Relaxed structures from a DFT study of SiHMe3 adsorbed on amorphous SiO2 with 4.1 OH per nm²

They can include metastable forms and reference structures, such as a clean host or a free molecule. Learned potentials proposed many of the starting structures, and made any amorphous part.

A slab (C3H22O60Si30), relaxed in r2SCAN+rVV10 with the first 34 atoms held:
115
Lattice="12.0481 0 0 -0.1842 12.0409 0 0 0 32" pbc="T T F"
H 6.495 8.504 5
H 1.397 2.37 5.221
H 5.891 4.253 5.189
H 11.44 11.547 5.236
O 0.269 11.591 5.618
O 0.771 2.226 5.933
O 8.161 3.645 6.092
H 10.633 4.226 6.212
Si 6.606 3.958 6.436
Si 6.571 8.685 6.449
Si 0.771 0.764 6.654
O 7.192 10.182 6.744
H 2.94 4.14 6.884
Si 9.444 3.98 7.027
O 5.941 2.668 7.147
O 7.549 7.546 7.092
O 5.076 8.57 7.086
O 2.237 0.405 7.21
O 6.488 5.182 7.481
O 9.145 0.083 7.704
O 11.695 0.874 7.784
O 9.067 5.368 7.81
O 3.884 10.753 7.875
O 9.703 2.679 7.951
Si 7.654 6.183 7.968
Si 7.948 10.878 8
Si 3.326 0.06 8.346
Si 10.2 1.178 8.301
Si 4.285 9.267 8.312
O 8.806 9.659 8.647
O 2.967 8.441 8.835
O 6.863 11.426 9.101
O 5.329 9.28 9.562
O 2.308 11.819 9.685
Si 3.018 4.296 8.327
O 3.019 5.892 8.454
O 4.471 1.164 8.66
Si 5.366 2.514 8.669
O 4.385 3.746 8.99
O 1.806 3.592 9.144
O 7.323 6.418 9.537
Si 2.851 7.018 9.568
O 6.529 2.62 9.809
O 10.35 1.098 9.902
Si 9.194 9.472 10.216
O 1.407 6.778 10.268
O 11.727 3.283 10.538
O 10.677 10.001 10.505
O 4.134 7.028 10.574
Si 1.295 3.313 10.657
O 8.999 7.96 10.717
Si 7.106 11.492 10.704
O 9.04 3.183 10.774
Si 10.452 2.37 10.911
Si 4.961 8.399 10.911
O 7.966 0.861 11.041
Si 7.609 2.435 11.009
Si 7.656 7.078 10.968
Si 2.007 0.281 11.139
O 8.174 10.359 11.104
O 1.946 1.916 11.206
O 0.33 11.788 11.374
O 6.406 7.992 11.493
O 1.698 4.571 11.631
Si 1.186 6.122 11.742
O 5.862 11.325 11.723
Si 11.419 10.583 11.817
O 3.972 9.258 11.851
O 7.946 6.046 12.171
O 11.725 6.142 12.349
O 2.766 11.624 12.263
O 10.732 1.842 12.402
O 0.22 9.327 12.375
O 7.128 2.762 12.519
H 4.21 4.826 12.623
O 1.971 7.194 12.692
O 10.355 11.236 12.881
Si 3.373 10.281 12.955
Si 1.175 8.46 13.363
H 8.009 10.386 13.443
Si 5.957 11.275 13.374
Si 10.311 0.717 13.475
H 2.866 2.205 13.573
C 4.452 5.042 13.665
Si 8.258 6.441 13.731
O 8.76 0.977 13.832
H 4.521 6.125 13.783
Si 11.218 6.596 13.846
O 9.721 7.167 13.759
O 7.141 10.26 13.847
O 6.239 0.724 13.95
Si 7.38 1.862 13.876
H 5.442 4.622 13.868
O 2.285 9.505 13.883
O 4.576 10.68 13.938
H 7.045 8.311 14.149
O 7.135 7.376 14.387
O 0.166 7.757 14.425
C 3.087 2.446 14.614
H 1.859 4.884 14.592
O 8.382 5.08 14.618
O 11.281 0.954 14.749
O 11.15 5.309 14.843
H 4.029 1.957 14.875
Si 3.224 4.291 14.854
H 9.291 4.904 14.917
H 11.966 4.814 14.987
H 7.545 3.701 15.077
H 2.297 2.014 15.232
O 7.246 2.775 15.179
H 11.21 0.37 15.505
C 3.689 4.712 16.612
H 4.672 4.293 16.842
H 3.745 5.792 16.762
H 2.976 4.306 17.331

A slab (C3H22O60Si30), relaxed in r2SCAN+rVV10 with the first 34 atoms held:
115
Lattice="12.0481 0 0 -0.1842 12.0409 0 0 0 32" pbc="T T F"
H 6.495 8.504 5
H 1.397 2.37 5.221
H 5.891 4.253 5.189
H 11.44 11.547 5.236
O 0.269 11.591 5.618
O 0.771 2.226 5.933
O 8.161 3.645 6.092
H 10.633 4.226 6.212
Si 6.606 3.958 6.436
Si 6.571 8.685 6.449
Si 0.771 0.764 6.654
O 7.192 10.182 6.744
H 2.94 4.14 6.884
Si 9.444 3.98 7.027
O 5.941 2.668 7.147
O 7.549 7.546 7.092
O 5.076 8.57 7.086
O 2.237 0.405 7.21
O 6.488 5.182 7.481
O 9.145 0.083 7.704
O 11.695 0.874 7.784
O 9.067 5.368 7.81
O 3.884 10.753 7.875
O 9.703 2.679 7.951
Si 7.654 6.183 7.968
Si 7.948 10.878 8
Si 3.326 0.06 8.346
Si 10.2 1.178 8.301
Si 4.285 9.267 8.312
O 8.806 9.659 8.647
O 2.967 8.441 8.835
O 6.863 11.426 9.101
O 5.329 9.28 9.562
O 2.308 11.819 9.685
Si 3.015 4.295 8.329
O 3.017 5.891 8.456
O 4.471 1.164 8.66
Si 5.365 2.514 8.668
O 4.383 3.745 8.991
O 1.803 3.594 9.148
O 7.322 6.418 9.537
Si 2.851 7.019 9.569
O 6.531 2.62 9.805
O 10.346 1.093 9.903
Si 9.197 9.472 10.215
O 1.407 6.78 10.271
O 11.727 3.273 10.55
O 10.682 9.997 10.5
O 4.134 7.028 10.575
Si 1.295 3.312 10.662
O 9 7.96 10.716
Si 7.106 11.49 10.705
O 9.042 3.178 10.78
Si 10.451 2.359 10.919
Si 4.96 8.4 10.911
Si 7.606 2.436 11.009
Si 7.655 7.08 10.967
Si 2.011 0.282 11.14
O 7.958 0.861 11.051
O 8.178 10.361 11.103
O 1.952 1.917 11.209
O 0.333 11.79 11.373
O 6.406 7.994 11.493
O 1.694 4.572 11.636
Si 1.183 6.124 11.744
O 5.862 11.317 11.723
Si 11.422 10.583 11.812
O 3.97 9.257 11.851
O 7.942 6.047 12.172
O 11.72 6.147 12.347
O 2.769 11.625 12.264
O 10.724 1.825 12.41
O 0.223 9.327 12.37
O 7.115 2.774 12.514
H 4.178 4.877 12.717
O 1.968 7.192 12.698
O 10.355 11.236 12.868
Si 3.373 10.28 12.957
Si 1.174 8.464 13.365
Si 5.957 11.275 13.374
Si 10.295 0.697 13.485
H 8.022 10.405 13.484
H 2.87 2.21 13.569
Si 8.251 6.448 13.729
O 8.755 1.009 13.849
C 4.411 5.059 13.768
Si 11.214 6.603 13.843
O 9.716 7.169 13.759
O 6.231 0.729 13.94
Si 7.363 1.876 13.872
H 4.478 6.138 13.924
O 2.287 9.504 13.883
O 7.142 10.268 13.857
O 4.578 10.677 13.938
H 5.4 4.633 13.966
H 7.045 8.323 14.15
O 7.129 7.385 14.383
O 0.163 7.761 14.424
C 3.066 2.423 14.621
H 1.808 4.847 14.648
O 8.373 5.088 14.621
O 11.231 0.772 14.803
O 11.161 5.314 14.844
H 4.009 1.939 14.886
Si 3.177 4.261 14.917
H 9.277 4.925 14.936
H -0.04 4.882 15.017
H 7.521 3.716 15.07
H 2.272 1.957 15.21
O 7.224 2.789 15.175
H 10.95 1.332 15.527
C 3.601 4.635 16.695
H 4.589 4.232 16.929
H 3.626 5.71 16.884
H 2.886 4.186 17.389

A slab (C3H22O60Si30), relaxed in r2SCAN+rVV10 with the first 34 atoms held:
115
Lattice="12.0481 0 0 -0.1842 12.0409 0 0 0 32" pbc="T T F"
H 6.495 8.504 5
H 1.397 2.37 5.221
H 5.891 4.253 5.189
H 11.44 11.547 5.236
O 0.269 11.591 5.618
O 0.771 2.226 5.933
O 8.161 3.645 6.092
H 10.633 4.226 6.212
Si 6.606 3.958 6.436
Si 6.571 8.685 6.449
Si 0.771 0.764 6.654
O 7.192 10.182 6.744
H 2.94 4.14 6.884
Si 9.444 3.98 7.027
O 5.941 2.668 7.147
O 7.549 7.546 7.092
O 5.076 8.57 7.086
O 2.237 0.405 7.21
O 6.488 5.182 7.481
O 9.145 0.083 7.704
O 11.695 0.874 7.784
O 9.067 5.368 7.81
O 3.884 10.753 7.875
O 9.703 2.679 7.951
Si 7.654 6.183 7.968
Si 7.948 10.878 8
Si 3.326 0.06 8.346
Si 10.2 1.178 8.301
Si 4.285 9.267 8.312
O 8.806 9.659 8.647
O 2.967 8.441 8.835
O 6.863 11.426 9.101
O 5.329 9.28 9.562
O 2.308 11.819 9.685
Si 3.016 4.296 8.328
O 3.02 5.892 8.455
O 4.472 1.163 8.66
Si 5.366 2.514 8.668
O 4.382 3.744 8.991
O 1.803 3.596 9.148
O 7.322 6.418 9.537
Si 2.852 7.019 9.568
O 6.531 2.62 9.805
O 10.346 1.093 9.903
Si 9.197 9.472 10.215
O 1.407 6.778 10.269
O 11.727 3.272 10.548
O 10.682 9.997 10.499
O 4.134 7.028 10.575
Si 1.294 3.312 10.662
O 8.999 7.96 10.717
Si 7.106 11.49 10.704
O 9.041 3.178 10.78
Si 10.451 2.358 10.919
Si 4.96 8.401 10.911
Si 7.607 2.436 11.009
Si 7.655 7.08 10.967
Si 2.01 0.282 11.14
O 7.959 0.861 11.051
O 8.178 10.361 11.103
O 1.952 1.918 11.208
O 0.332 11.791 11.371
O 6.406 7.994 11.493
O 1.691 4.572 11.637
Si 1.181 6.125 11.742
O 5.862 11.317 11.723
Si 11.422 10.583 11.811
O 3.97 9.258 11.851
O 7.942 6.047 12.171
O 11.719 6.15 12.344
O 2.768 11.625 12.264
O 10.724 1.825 12.41
O 0.225 9.329 12.368
O 7.116 2.773 12.515
H 4.179 4.854 12.666
O 1.967 7.193 12.696
O 10.355 11.236 12.867
Si 3.373 10.281 12.957
Si 1.174 8.464 13.364
Si 5.957 11.275 13.374
Si 10.296 0.697 13.485
H 8.019 10.398 13.477
H 2.832 2.216 13.581
C 4.425 5.056 13.71
Si 8.251 6.447 13.729
O 8.755 1.008 13.848
H 4.491 6.137 13.845
Si 11.213 6.604 13.842
O 9.715 7.169 13.759
O 6.232 0.729 13.94
Si 7.365 1.875 13.872
H 5.418 4.636 13.902
O 2.287 9.504 13.883
O 7.141 10.266 13.856
O 4.577 10.679 13.938
H 7.043 8.319 14.154
O 7.128 7.381 14.384
O 0.162 7.762 14.422
C 3.077 2.439 14.621
H 1.838 4.871 14.646
O 8.376 5.086 14.619
O 11.232 0.772 14.802
H 4.029 1.953 14.848
O 11.162 5.315 14.841
Si 3.208 4.279 14.893
H 9.281 4.921 14.931
H -0.039 4.882 15.014
H 7.521 3.716 15.07
O 7.226 2.788 15.175
H 2.309 1.983 15.251
H 10.948 1.326 15.53
C 3.675 4.673 16.655
H 3.727 5.75 16.825
H 4.66 4.253 16.875
H 2.967 4.251 17.371

A slab (C3H22O60Si30), relaxed in r2SCAN+rVV10 with the first 34 atoms held:
115
Lattice="12.0481 0 0 -0.1842 12.0409 0 0 0 32" pbc="T T F"
H 6.495 8.504 5
H 1.397 2.37 5.221
H 5.891 4.253 5.189
H 11.44 11.547 5.236
O 0.269 11.591 5.618
O 0.771 2.226 5.933
O 8.161 3.645 6.092
H 10.633 4.226 6.212
Si 6.606 3.958 6.436
Si 6.571 8.685 6.449
Si 0.771 0.764 6.654
O 7.192 10.182 6.744
H 2.94 4.14 6.884
Si 9.444 3.98 7.027
O 5.941 2.668 7.147
O 7.549 7.546 7.092
O 5.076 8.57 7.086
O 2.237 0.405 7.21
O 6.488 5.182 7.481
O 9.145 0.083 7.704
O 11.695 0.874 7.784
O 9.067 5.368 7.81
O 3.884 10.753 7.875
O 9.703 2.679 7.951
Si 7.654 6.183 7.968
Si 7.948 10.878 8
Si 3.326 0.06 8.346
Si 10.2 1.178 8.301
Si 4.285 9.267 8.312
O 8.806 9.659 8.647
O 2.967 8.441 8.835
O 6.863 11.426 9.101
O 5.329 9.28 9.562
O 2.308 11.819 9.685
Si 3.017 4.296 8.328
O 3.018 5.892 8.456
O 4.47 1.164 8.66
Si 5.366 2.514 8.669
O 4.383 3.745 8.99
O 1.804 3.596 9.148
O 7.323 6.42 9.536
Si 2.851 7.019 9.57
O 6.53 2.619 9.807
O 10.347 1.092 9.902
Si 9.194 9.474 10.216
O 1.407 6.779 10.272
O 11.725 3.274 10.54
O 10.677 10.008 10.505
O 4.134 7.028 10.576
Si 1.291 3.314 10.659
O 9.001 7.961 10.716
Si 7.105 11.491 10.705
O 9.04 3.179 10.775
Si 10.449 2.361 10.914
Si 4.962 8.4 10.911
O 7.96 0.861 11.048
Si 7.607 2.436 11.011
Si 7.657 7.08 10.968
Si 2.012 0.285 11.138
O 8.177 10.362 11.104
O 1.95 1.92 11.21
O 0.335 11.794 11.38
O 6.406 7.993 11.493
O 1.686 4.573 11.638
Si 1.181 6.126 11.746
O 5.862 11.317 11.725
O 3.969 9.258 11.849
Si 11.419 10.588 11.815
O 7.947 6.045 12.168
O 2.767 11.63 12.267
O 10.728 1.829 12.403
O 11.72 6.152 12.352
O 0.224 9.331 12.367
O 7.122 2.77 12.517
H 4.151 4.671 12.607
O 1.97 7.196 12.697
O 10.374 11.243 12.894
Si 3.375 10.282 12.953
Si 1.173 8.465 13.362
Si 5.959 11.276 13.377
Si 10.302 0.718 13.498
H 8.026 10.416 13.524
C 4.42 4.926 13.633
H 2.498 2.193 13.719
H 4.509 6.013 13.703
Si 8.255 6.437 13.73
O 8.759 1.009 13.847
H 5.406 4.499 13.833
Si 11.211 6.607 13.849
O 9.713 7.173 13.759
O 6.235 0.729 13.94
Si 7.37 1.876 13.88
O 2.281 9.514 13.881
O 7.136 10.262 13.862
O 4.576 10.681 13.937
H 7.041 8.303 14.158
O 7.122 7.364 14.382
O 0.161 7.77 14.424
O 8.384 5.073 14.611
C 2.931 2.425 14.694
H 1.866 4.928 14.673
H 3.874 1.879 14.78
H 12.021 0.516 14.936
O 11.152 0.912 14.858
Si 3.207 4.264 14.886
H 9.288 4.905 14.926
O 11.147 5.324 14.851
H 11.971 4.857 15.035
H 7.524 3.71 15.086
O 7.203 2.791 15.176
H 2.257 2.053 15.47
C 3.78 4.674 16.612
H 3.93 5.748 16.738
H 4.736 4.18 16.806
H 3.07 4.339 17.371
